Relaxed structures: I4/mmm Ba4As2O(101) on Fdd2 Ba3P4(010)

3 cells of Ba4As2O(101) on 3 of Ba3P4(010), with [1-3-1] along [103]; the film is strained by +3.1% and −3.8% in the plane and +0.1% along its normal. The learned potential PET-MAD placed the film on the substrate, for up to three pairs of terminations. DFT then relaxed up to 6 Å on each side of the interface, with the rest of the substrate held and the rest of the film rigid, and the same atoms of each slab alone.

The interface (30 As, 105 Ba, 15 O and 60 P atoms), relaxed in r2SCAN+rVV10:
210
Lattice="-9.2758 -7.4118 0 9.2758 -7.4118 0 0 0 60.48" pbc="T T F"
Ba -4.43 -10.944 7.169
Ba 1.754 -10.944 7.169
P -1.358 -9.756 7.237
P 4.825 -9.756 7.237
Ba -1.338 -3.532 7.169
P 1.734 -2.344 7.237
P -6.206 -6.281 8.512
P -0.022 -6.281 8.512
P 6.161 -6.281 8.512
P -6.222 -8.578 8.568
P -0.038 -8.578 8.568
P 6.146 -8.578 8.568
Ba -3.05 -7.55 8.799
Ba 3.134 -7.55 8.799
Ba 0.042 -0.138 8.799
P 1.713 -12.536 9.911
P -1.379 -5.125 9.911
P 4.805 -5.125 9.911
Ba -1.422 -11.255 10.112
Ba -4.513 -3.843 10.112
Ba 1.67 -3.843 10.112
Ba -6.131 -7.476 11.665
Ba 0.053 -7.476 11.665
Ba 6.237 -7.476 11.665
P -2.956 -8.862 11.77
P 3.228 -8.862 11.77
P 0.136 -1.451 11.77
P -1.584 -9.964 13.119
P 4.6 -9.964 13.119
P 1.508 -2.552 13.119
P -1.584 -12.271 13.232
Ba -4.635 -11.118 13.175
Ba 1.549 -11.118 13.175
P -4.676 -4.859 13.232
P 1.508 -4.859 13.232
Ba -1.543 -3.706 13.175
P -6.054 -5.977 14.568
P 0.13 -5.977 14.568
P 6.314 -5.977 14.568
Ba 0.053 -14.746 14.653
Ba -3.039 -7.334 14.653
Ba 3.145 -7.334 14.653
Ba -1.493 -11.04 16.252
Ba 4.691 -11.04 16.252
P -4.508 -9.683 16.337
P 1.676 -9.683 16.337
Ba 1.599 -3.628 16.252
P -1.416 -2.271 16.337
P -3.13 -8.565 17.673
P 3.054 -8.565 17.673
Ba -6.181 -7.412 17.73
Ba 0.003 -7.412 17.73
Ba 6.187 -7.412 17.73
P -0.038 -1.153 17.673
P -0.038 -13.67 17.786
P -3.13 -6.258 17.786
P 3.054 -6.258 17.786
P -1.416 -12.553 19.123
P -4.508 -5.141 19.123
P 1.676 -5.141 19.123
Ba 1.599 -11.195 19.207
Ba -1.493 -3.784 19.207
Ba 4.691 -3.784 19.207
Ba -3.039 -7.49 20.807
Ba 3.145 -7.49 20.807
Ba 0.053 -0.078 20.807
P -6.054 -8.847 20.891
P 0.13 -8.847 20.891
P 6.314 -8.847 20.891
P -4.676 -9.964 22.228
P 1.508 -9.964 22.228
P -1.584 -2.552 22.228
P 1.508 -12.271 22.34
Ba -1.543 -11.118 22.284
P -1.584 -4.859 22.34
P 4.6 -4.859 22.34
Ba -4.635 -3.706 22.284
Ba 1.549 -3.706 22.284
P 0.131 -13.39 23.678
Ba -0.011 -7.412 23.726
P -2.973 -5.982 23.659
P 3.212 -5.958 23.675
Ba 6.303 -7.366 23.803
Ba -6.204 -7.334 23.861
Ba -1.411 -3.53 25.279
Ba -4.561 -11.002 25.383
Ba 1.629 -11.133 25.459
P 4.85 -9.852 25.522
P -1.411 -9.848 25.559
P 1.604 -2.086 25.606
Ba 3.096 -7.467 26.441
Ba -3.116 -7.37 26.572
P -0.036 -6.314 26.723
P -0.069 -8.591 26.809
P 6.115 -8.621 26.906
P 6.126 -6.322 26.873
P -6.235 -8.541 27.065
P -6.083 -6.253 27.111
Ba 0.012 -14.644 27.283
P -1.491 -5.159 27.919
Ba 1.786 -4.127 28.025
P 4.589 -5.289 28.074
P 2.003 -12.387 28.501
Ba -4.196 -3.935 28.551
Ba -1.19 -11.172 28.793
O 8.647 -7.649 29.673
Ba -0.144 -7.3 29.88
Ba 6.12 -7.281 29.962
Ba -0.585 -2.656 30.079
O 0.933 -4.851 30.222
O 0.12 -9.805 30.259
Ba -6.16 -7.343 30.669
Ba 2.411 -10.168 31.191
Ba 3.011 -4.897 31.511
As 5.947 -9.997 31.828
As -3.168 -7.38 31.934
As 6.202 -5.008 32.213
Ba -0.391 -14.443 32.308
Ba -0.754 -5.057 32.433
Ba -1.054 -9.928 32.461
As 1.568 -2.298 32.943
As 1.573 -7.423 33.154
As 1.668 -12.3 33.379
Ba -4.632 -9.739 34.124
Ba -4.538 -4.974 34.084
Ba 4.692 -7.497 34.16
Ba -1.487 -2.385 34.772
O 8.266 -7.393 34.94
O -1.014 -4.881 34.941
Ba -1.444 -7.393 35.008
Ba -1.489 -12.353 35.069
O -1.078 -9.842 35.071
Ba 1.52 -9.838 35.807
Ba -7.756 -7.367 35.807
Ba 1.52 -4.897 35.807
As 4.703 -9.886 36.717
As -4.572 -7.416 36.717
As 4.703 -4.945 36.717
Ba -2.246 -9.867 37.403
Ba 7.03 -7.396 37.403
Ba -2.246 -4.925 37.403
As 0.077 -12.317 38.092
As 0.077 -7.376 38.092
As 0.077 -2.434 38.092
Ba -6.012 -9.895 39.002
Ba 3.263 -7.424 39.002
Ba -6.012 -4.954 39.002
Ba -3.005 -12.335 39.866
O -3.001 -9.862 39.866
Ba -3.005 -7.394 39.866
O 6.274 -7.391 39.866
O -3.002 -4.921 39.866
Ba -3.005 -2.452 39.866
Ba 0.008 -14.779 40.732
Ba 0.008 -9.838 40.732
Ba 0.008 -4.897 40.732
As 3.191 -9.886 41.642
As -6.084 -7.416 41.642
As 3.191 -4.945 41.642
Ba -3.758 -9.867 42.329
Ba 5.518 -7.396 42.329
Ba -3.758 -4.925 42.329
As -1.435 -12.317 43.018
As -1.435 -7.376 43.018
As -1.435 -2.434 43.018
Ba 1.751 -12.366 43.928
Ba 1.751 -7.424 43.928
Ba 1.751 -2.483 43.928
O -4.513 -9.862 44.792
Ba 4.759 -9.864 44.792
Ba -4.517 -7.394 44.792
O 4.762 -7.391 44.792
O -4.513 -4.921 44.792
Ba 4.759 -4.923 44.792
Ba -1.504 -9.838 45.658
Ba 7.772 -7.367 45.658
Ba -1.504 -4.897 45.658
As 1.679 -9.886 46.568
As -7.596 -7.416 46.568
As 1.679 -4.945 46.568
Ba -5.27 -9.867 47.254
Ba 4.006 -7.396 47.254
Ba -5.27 -4.925 47.254
As -2.947 -12.317 47.943
As -2.947 -7.376 47.943
As -2.947 -2.434 47.943
Ba 0.391 -12.328 48.992
Ba 0.391 -7.387 48.992
Ba 0.391 -2.446 48.992
Ba 3.301 -9.861 49.684
Ba -5.975 -7.391 49.684
Ba 3.301 -4.92 49.684
O 2.887 -12.331 49.893
O 2.887 -7.39 49.893
O 2.887 -2.449 49.893
Ba -2.826 -9.854 50.366
Ba 6.449 -7.384 50.366
Ba -2.826 -4.913 50.366
As 0.248 -9.86 51.656
As -9.028 -7.39 51.656
As 0.248 -4.919 51.656
As 5.143 -9.859 52.321
As -4.133 -7.389 52.321
As 5.143 -4.918 52.321
Ba 2.907 -12.334 52.468
Ba 2.907 -7.392 52.468
Ba 2.907 -2.451 52.468
Ba -1.223 -12.33 53.302
Ba -1.223 -7.388 53.302
Ba -1.223 -2.447 53.302

The strained slab of I4/mmm Ba4As2O(101) alone (30 As, 60 Ba and 15 O atoms), relaxed in r2SCAN+rVV10:
105
Lattice="-9.2758 -7.4118 0 9.2758 -7.4118 0 0 0 38.4" pbc="T T F"
Ba -0.303 -12.324 7.543
Ba -0.301 -7.384 7.544
Ba -0.301 -2.442 7.545
O 0.495 -9.856 7.701
O -8.781 -7.384 7.702
O 0.494 -4.914 7.702
Ba 2.789 -9.854 8.766
Ba -6.487 -7.382 8.767
Ba 2.788 -4.913 8.767
As -3.101 -12.326 9.649
As 6.176 -9.855 9.648
As -3.1 -7.386 9.649
Ba -0.886 -9.856 10.012
Ba 8.389 -7.382 10.011
Ba -0.888 -4.915 10.011
As 1.577 -12.324 10.597
As 1.577 -7.384 10.597
As 1.577 -2.441 10.597
Ba -4.565 -9.852 11.637
Ba 4.711 -7.382 11.638
Ba -4.566 -4.91 11.639
Ba -1.458 -12.323 12.579
O -0.985 -9.851 12.598
Ba -1.456 -7.382 12.578
O 8.291 -7.38 12.598
O -0.984 -4.91 12.598
Ba -1.452 -2.441 12.576
Ba 1.553 -9.834 13.384
Ba -7.723 -7.364 13.384
Ba 1.553 -4.893 13.384
As 4.737 -9.883 14.294
As -4.539 -7.412 14.294
As 4.737 -4.941 14.294
Ba -2.213 -9.863 14.98
Ba 7.063 -7.392 14.98
Ba -2.213 -4.922 14.98
As 0.11 -12.313 15.669
As 0.11 -7.372 15.669
As 0.11 -2.431 15.669
Ba -5.979 -9.891 16.579
Ba 3.297 -7.421 16.579
Ba -5.979 -4.95 16.579
Ba -2.972 -12.331 17.444
O -2.968 -9.858 17.443
Ba -2.972 -7.39 17.444
O 6.308 -7.388 17.443
O -2.968 -4.917 17.443
Ba -2.972 -2.449 17.444
Ba 0.041 -14.775 18.309
Ba 0.041 -9.834 18.309
Ba 0.041 -4.893 18.309
As 3.225 -9.883 19.219
As -6.051 -7.412 19.219
As 3.225 -4.942 19.219
Ba -3.725 -9.863 19.906
Ba 5.551 -7.392 19.906
Ba -3.725 -4.922 19.906
As -1.402 -12.313 20.595
As -1.401 -7.372 20.595
As -1.402 -2.431 20.595
Ba 1.785 -12.362 21.505
Ba 1.785 -7.421 21.505
Ba 1.785 -2.48 21.505
O -4.48 -9.858 22.369
Ba 4.792 -9.86 22.369
Ba -4.484 -7.39 22.369
O 4.796 -7.388 22.369
O -4.48 -4.917 22.369
Ba 4.792 -4.919 22.369
Ba -1.471 -9.834 23.235
Ba 7.805 -7.364 23.235
Ba -1.471 -4.893 23.235
As 1.713 -9.883 24.145
As -7.563 -7.412 24.145
As 1.713 -4.942 24.145
Ba -5.237 -9.863 24.831
Ba 4.039 -7.392 24.831
Ba -5.237 -4.922 24.831
As -2.913 -12.313 25.52
As -2.913 -7.372 25.52
As -2.913 -2.431 25.52
Ba 0.424 -12.325 26.57
Ba 0.424 -7.383 26.57
Ba 0.424 -2.442 26.57
Ba 3.334 -9.858 27.261
Ba -5.942 -7.387 27.261
Ba 3.334 -4.916 27.261
O 2.921 -12.327 27.47
O 2.921 -7.386 27.47
O 2.921 -2.445 27.47
Ba -2.793 -9.851 27.943
Ba 6.483 -7.38 27.943
Ba -2.793 -4.91 27.943
As 0.281 -9.857 29.233
As -8.994 -7.386 29.233
As 0.281 -4.915 29.233
As 5.176 -9.856 29.898
As -4.1 -7.385 29.898
As 5.176 -4.915 29.898
Ba 2.94 -12.33 30.045
Ba 2.94 -7.389 30.045
Ba 2.94 -2.447 30.045
Ba -1.19 -12.326 30.88
Ba -1.19 -7.385 30.88
Ba -1.19 -2.443 30.88

The interface (30 As, 105 Ba, 15 O and 60 P atoms), relaxed in r2SCAN+rVV10:
210
Lattice="-9.2758 -7.4118 0 9.2758 -7.4118 0 0 0 60.48" pbc="T T F"
Ba -4.43 -10.944 6.97
Ba 1.754 -10.944 6.97
P -1.358 -9.756 7.038
P 4.825 -9.756 7.038
Ba -1.338 -3.532 6.97
P 1.734 -2.344 7.038
P -6.206 -6.281 8.313
P -0.022 -6.281 8.313
P 6.161 -6.281 8.313
P -6.222 -8.578 8.369
P -0.038 -8.578 8.369
P 6.146 -8.578 8.369
Ba -3.05 -7.55 8.6
Ba 3.134 -7.55 8.6
Ba 0.042 -0.138 8.6
P 1.713 -12.536 9.712
P -1.379 -5.125 9.712
P 4.805 -5.125 9.712
Ba -1.422 -11.255 9.913
Ba -4.513 -3.843 9.913
Ba 1.67 -3.843 9.913
Ba -6.131 -7.476 11.466
Ba 0.053 -7.476 11.466
Ba 6.237 -7.476 11.466
P -2.956 -8.862 11.571
P 3.228 -8.862 11.571
P 0.136 -1.451 11.571
P -1.584 -9.964 12.92
P 4.6 -9.964 12.92
P 1.508 -2.552 12.92
P -1.584 -12.271 13.033
Ba -4.635 -11.118 12.976
Ba 1.549 -11.118 12.976
P -4.676 -4.859 13.033
P 1.508 -4.859 13.033
Ba -1.543 -3.706 12.976
P -6.054 -5.977 14.369
P 0.13 -5.977 14.369
P 6.314 -5.977 14.369
Ba 0.053 -14.746 14.454
Ba -3.039 -7.334 14.454
Ba 3.145 -7.334 14.454
Ba -1.493 -11.04 16.053
Ba 4.691 -11.04 16.053
P -4.508 -9.683 16.138
P 1.676 -9.683 16.138
Ba 1.599 -3.628 16.053
P -1.416 -2.271 16.138
P -3.13 -8.565 17.474
P 3.054 -8.565 17.474
Ba -6.181 -7.412 17.531
Ba 0.003 -7.412 17.531
Ba 6.187 -7.412 17.531
P -0.038 -1.153 17.474
P -0.038 -13.67 17.587
P -3.13 -6.258 17.587
P 3.054 -6.258 17.587
P -1.416 -12.553 18.924
P -4.508 -5.141 18.924
P 1.676 -5.141 18.924
Ba 1.599 -11.195 19.008
Ba -1.493 -3.784 19.008
Ba 4.691 -3.784 19.008
Ba -3.039 -7.49 20.607
Ba 3.145 -7.49 20.607
Ba 0.053 -0.078 20.607
P -6.054 -8.847 20.692
P 0.13 -8.847 20.692
P 6.314 -8.847 20.692
P -4.676 -9.964 22.029
P 1.508 -9.964 22.029
P -1.584 -2.552 22.029
P 1.508 -12.271 22.141
Ba -1.543 -11.118 22.085
P -1.584 -4.859 22.141
P 4.6 -4.859 22.141
Ba -4.635 -3.706 22.085
Ba 1.549 -3.706 22.085
P 3.193 -5.963 23.436
P 0.123 -13.389 23.474
Ba 6.265 -7.333 23.53
P -2.97 -5.983 23.485
Ba -0.095 -7.424 23.626
Ba -6.079 -7.348 23.626
Ba -4.569 -11.014 25.133
Ba -1.414 -3.624 25.13
Ba 1.537 -11.084 25.247
P 4.878 -9.737 25.15
P 1.675 -2.245 25.321
P -1.49 -9.736 25.484
Ba 3.067 -7.435 26.158
Ba 0.025 -14.604 26.506
P 6.168 -8.544 26.604
P -6.166 -6.314 26.704
P 0.034 -6.332 26.688
P 6.089 -6.292 26.667
P -6.244 -8.603 26.784
P -0.061 -8.632 26.794
Ba -3.109 -7.423 27.026
P 4.495 -5.353 27.867
Ba 1.827 -4.063 27.932
P -1.21 -5.069 28.03
Ba -4.273 -3.746 27.987
P 1.939 -12.516 28.121
Ba -2.108 -11.004 28.543
Ba 0.016 -7.564 29.993
Ba -0.404 -2.773 30.324
As -3.104 -8.128 30.446
Ba 0.263 -12.846 30.718
Ba 4.265 -7.56 30.675
Ba -5.356 -5.788 30.879
As -3.347 -2.963 30.912
Ba -5.393 -10.366 31.012
As 6.431 -5.329 31.157
As 1.341 -5.179 31.883
As 1.187 -10.121 32.103
As -7.915 -7.967 32.21
Ba -2.021 -10.215 33.046
Ba -2.089 -5.386 32.997
Ba 7.234 -7.852 33.182
O -4.642 -5.445 33.437
O -4.729 -10.299 33.493
Ba 4.083 -10.312 33.505
O 4.618 -7.834 33.502
Ba 4.199 -5.387 33.704
Ba -5.13 -7.864 33.837
Ba 1.272 -7.811 34.509
Ba 1.266 -2.95 34.597
Ba 1.243 -12.714 34.732
As -1.895 -12.799 35.516
As -1.895 -7.858 35.516
As -1.895 -2.917 35.516
Ba -4.221 -10.309 36.202
Ba 5.055 -7.838 36.202
Ba -4.221 -5.368 36.202
As 2.732 -10.289 36.891
As -6.544 -7.818 36.891
As 2.732 -5.347 36.891
Ba -0.455 -10.337 37.801
Ba -0.455 -5.396 37.801
Ba -0.455 -0.455 37.801
O -3.466 -10.304 38.665
Ba -3.462 -7.836 38.665
O 5.81 -7.834 38.665
O -3.465 -5.363 38.665
Ba 5.814 -5.365 38.665
Ba -3.462 -2.895 38.665
Ba 2.801 -7.81 39.531
Ba -6.475 -5.339 39.531
Ba 2.801 -2.868 39.531
As -0.383 -12.799 40.441
As -0.383 -7.858 40.441
As -0.383 -2.917 40.441
Ba -2.709 -10.309 41.128
Ba 6.567 -7.838 41.128
Ba -2.709 -5.368 41.128
As 4.243 -10.289 41.817
As -5.032 -7.818 41.817
As 4.243 -5.347 41.817
Ba 1.057 -10.337 42.726
Ba -8.219 -7.867 42.726
Ba 1.057 -5.396 42.726
Ba -1.95 -12.777 43.591
O -1.954 -10.304 43.591
Ba -1.95 -7.836 43.591
O 7.322 -7.834 43.591
O -1.954 -5.363 43.591
Ba -1.95 -2.895 43.591
Ba -4.963 -10.28 44.457
Ba 4.313 -7.81 44.457
Ba -4.963 -5.339 44.457
As 1.129 -12.799 45.366
As 1.129 -7.858 45.366
As 1.129 -2.917 45.366
Ba -1.197 -10.309 46.053
Ba 8.079 -7.838 46.053
Ba -1.197 -5.368 46.053
As -3.52 -7.818 46.742
As 5.755 -5.347 46.742
As -3.52 -2.877 46.742
Ba 2.569 -10.337 47.652
Ba -6.706 -7.867 47.652
Ba 2.569 -5.396 47.652
Ba -0.438 -12.777 48.516
O -0.442 -10.304 48.516
Ba -0.438 -7.836 48.516
O -0.442 -5.363 48.516
Ba -0.438 -2.895 48.516
O -0.442 -0.422 48.516
Ba -3.452 -10.307 49.331
Ba 5.824 -7.837 49.331
Ba -3.452 -5.366 49.331
As 2.565 -7.842 50.341
As -6.71 -5.371 50.341
As 2.565 -2.9 50.341
Ba 0.01 -10.308 51.073
Ba 0.011 -5.366 51.073
Ba 0.01 -0.425 51.073
As -2.115 -12.78 51.461
As -2.115 -7.839 51.461
As -2.115 -2.897 51.461
Ba 3.769 -10.311 52.218
Ba -5.507 -7.84 52.218
Ba 3.769 -5.369 52.218
O 1.481 -10.314 53.294
O -7.794 -7.844 53.294
O 1.481 -5.373 53.294
Ba 0.702 -12.78 53.523
Ba 0.702 -7.838 53.523
Ba 0.702 -2.897 53.523

The strained slab of I4/mmm Ba4As2O(101) alone (30 As, 60 Ba and 15 O atoms), relaxed in r2SCAN+rVV10:
105
Lattice="-9.2758 -7.4118 0 9.2758 -7.4118 0 0 0 38.4" pbc="T T F"
Ba -0.089 -12.787 7.617
Ba -0.088 -7.847 7.618
Ba -0.088 -2.905 7.615
Ba -5.146 -10.307 8.214
Ba 4.141 -7.837 8.207
Ba -5.136 -5.371 8.208
As -3.068 -7.843 8.308
As 6.206 -5.369 8.306
As -3.068 -2.9 8.302
As 1.28 -10.317 9.283
As -7.987 -7.846 9.278
As 1.285 -5.375 9.279
Ba -2.033 -10.317 10.406
Ba 7.246 -7.847 10.407
Ba -2.029 -5.372 10.407
O -4.721 -10.311 10.782
O 4.57 -7.842 10.777
O -4.709 -5.368 10.777
Ba 4.143 -10.31 10.975
Ba -5.127 -7.837 10.981
Ba 4.145 -5.372 10.978
Ba 1.248 -12.786 11.89
Ba 1.245 -7.846 11.892
Ba 1.255 -2.904 11.888
As -1.91 -12.793 12.819
As -1.91 -7.852 12.819
As -1.91 -2.911 12.819
Ba -4.236 -10.303 13.506
Ba 5.039 -7.832 13.506
Ba -4.236 -5.362 13.506
As 2.716 -10.282 14.195
As -6.56 -7.812 14.195
As 2.716 -5.341 14.195
Ba -0.47 -10.331 15.105
Ba -0.47 -5.39 15.105
Ba -0.47 -0.449 15.105
O -3.481 -10.298 15.969
Ba -3.477 -7.83 15.969
O 5.795 -7.827 15.969
O -3.481 -5.357 15.969
Ba 5.798 -5.359 15.969
Ba -3.477 -2.888 15.969
Ba 2.785 -7.803 16.835
Ba -6.49 -5.333 16.835
Ba 2.785 -2.862 16.835
As -0.398 -12.793 17.745
As -0.398 -7.852 17.745
As -0.398 -2.911 17.745
Ba -2.724 -10.303 18.431
Ba 6.551 -7.832 18.431
Ba -2.724 -5.362 18.431
As 4.228 -10.282 19.121
As -5.048 -7.812 19.121
As 4.228 -5.341 19.121
Ba 1.042 -10.331 20.03
Ba -8.234 -7.861 20.03
Ba 1.042 -5.39 20.03
Ba -1.965 -12.771 20.895
O -1.969 -10.298 20.895
Ba -1.965 -7.83 20.895
O 7.307 -7.827 20.895
O -1.969 -5.357 20.895
Ba -1.965 -2.888 20.895
Ba -4.978 -10.274 21.761
Ba 4.298 -7.803 21.761
Ba -4.978 -5.333 21.761
As 1.114 -12.793 22.67
As 1.114 -7.852 22.67
As 1.114 -2.911 22.67
Ba -1.212 -10.303 23.357
Ba 8.063 -7.832 23.357
Ba -1.212 -5.362 23.357
As -3.536 -7.812 24.046
As 5.74 -5.341 24.046
As -3.536 -2.871 24.046
Ba 2.554 -10.331 24.956
Ba -6.722 -7.861 24.956
Ba 2.554 -5.39 24.956
Ba -0.453 -12.771 25.82
O -0.457 -10.298 25.82
Ba -0.453 -7.83 25.82
O -0.457 -5.357 25.82
Ba -0.454 -2.888 25.82
O -0.457 -0.416 25.82
Ba -3.468 -10.301 26.635
Ba 5.808 -7.83 26.635
Ba -3.468 -5.36 26.635
As 2.55 -12.777 27.645
As 2.55 -7.835 27.645
As 2.55 -2.894 27.645
Ba -0.005 -10.301 28.377
Ba -0.005 -5.36 28.377
Ba -0.005 -0.419 28.377
As -2.13 -12.774 28.764
As -2.13 -7.832 28.764
As -2.13 -2.891 28.764
Ba 3.754 -10.304 29.521
Ba -5.522 -7.834 29.521
Ba 3.754 -5.363 29.521
O 1.466 -10.308 30.598
O -7.81 -7.838 30.598
O 1.466 -5.367 30.598
Ba 0.687 -12.773 30.827
Ba 0.687 -7.832 30.827
Ba 0.687 -2.891 30.827
